Relaxed crystal structures

Cs2CuVSe4 (Fddd), relaxed in r2SCAN:
{"group": "Fddd", "origin": 2, "cell": {"a": 5.647, "b": 14.644, "c": 25.328}, "sites": [["V", "8a", 0.125, 0.125, 0.125], ["Cu", "8b", 0.125, 0.125, 0.625], ["Cs", "16g", 0.125, 0.125, 0.4475], ["Se", "32h", 0.8911, 0.2164, 0.1771]]}

RbY2CuSe4 (Cmcm), relaxed in r2SCAN:
{"group": "Cmcm", "cell": {"a": 4.13, "b": 14.233, "c": 14.361}, "sites": [["Rb", "4c", 0, 0.1097, 0.25], ["Y", "8f", 0, 0.3656, 0.0632], ["Cu", "4c", 0, 0.8368, 0.25], ["Se", "4c", 0, 0.4287, 0.25], ["Se", "8f", 0, 0.2621, 0.6099], ["Se", "4a", 0, 0, 0]]}

CsCuThSe3 (P21/m), relaxed in r2SCAN:
{"group": "P2_1/m", "cell": {"a": 9.781, "b": 4.254, "c": 11.221, "beta": 123.4}, "sites": [["Cs", "2e", 0.4568, 0.25, 0.7461], ["Th", "2e", 0.0201, 0.25, 0.834], ["Cu", "2e", 0.0151, 0.75, 0.6003], ["Se", "2e", 0.8483, 0.25, 0.5335], ["Se", "2e", 0.2347, 0.75, 0.8571], ["Se", "2e", 0.8178, 0.75, 0.847]]}

KCuThSe3 (P21/m), relaxed in r2SCAN:
{"group": "P2_1/m", "cell": {"a": 9.155, "b": 4.209, "c": 11.155, "beta": 125.54}, "sites": [["K", "2e", 0.4536, 0.25, 0.7561], ["Th", "2e", 0.0132, 0.25, 0.8288], ["Cu", "2e", 0.0079, 0.75, 0.5915], ["Se", "2e", 0.8207, 0.25, 0.5189], ["Se", "2e", 0.249, 0.75, 0.8593], ["Se", "2e", 0.7954, 0.75, 0.8412]]}

K2ThSe3 (C2/m), relaxed in r2SCAN:
{"group": "C2/m", "cell": {"a": 7.697, "b": 13.327, "c": 8.034, "beta": 108.85}, "sites": [["Th", "4g", 0, 0.1677, 0], ["K", "2b", 0, 0.5, 0], ["K", "2c", 0, 0, 0.5], ["K", "4h", 0, 0.3438, 0.5], ["Se", "4i", 0.2052, 0, 0.2128], ["Se", "8j", 0.2568, 0.316, 0.2152]]}

RaLuCuSe3 (Cmcm), relaxed in r2SCAN:
{"group": "Cmcm", "cell": {"a": 4.155, "b": 14.317, "c": 10.531}, "sites": [["Ra", "4c", 0, 0.7453, 0.25], ["Lu", "4a", 0, 0, 0], ["Cu", "4c", 0, 0.4659, 0.25], ["Se", "4c", 0, 0.0624, 0.25], ["Se", "8f", 0, 0.371, 0.0563]]}

RaLuCuSe3 (P21/m), relaxed in r2SCAN:
{"group": "P2_1/m", "cell": {"a": 8.866, "b": 4.146, "c": 10.792, "beta": 124.19}, "sites": [["Ra", "2e", 0.4521, 0.25, 0.7504], ["Lu", "2e", 0.0187, 0.25, 0.8429], ["Cu", "2e", 0.0104, 0.75, 0.5887], ["Se", "2e", 0.8202, 0.25, 0.534], ["Se", "2e", 0.2477, 0.75, 0.8629], ["Se", "2e", 0.7992, 0.75, 0.8408]]}

RaLuCuSe3 (C2/m), relaxed in r2SCAN:
{"group": "C2/m", "cell": {"a": 18.284, "b": 4.195, "c": 8.964, "beta": 103.54}, "sites": [["Ra", "4i", 0.8675, 0, 0.4381], ["Lu", "4i", 0.1672, 0, 0.0719], ["Cu", "4i", 0.5425, 0, 0.1437], ["Se", "4i", 0.6708, 0, 0.2848], ["Se", "4i", 0.3249, 0, 0.1326], ["Se", "2a", 0, 0, 0], ["Se", "2d", 0, 0.5, 0.5]]}
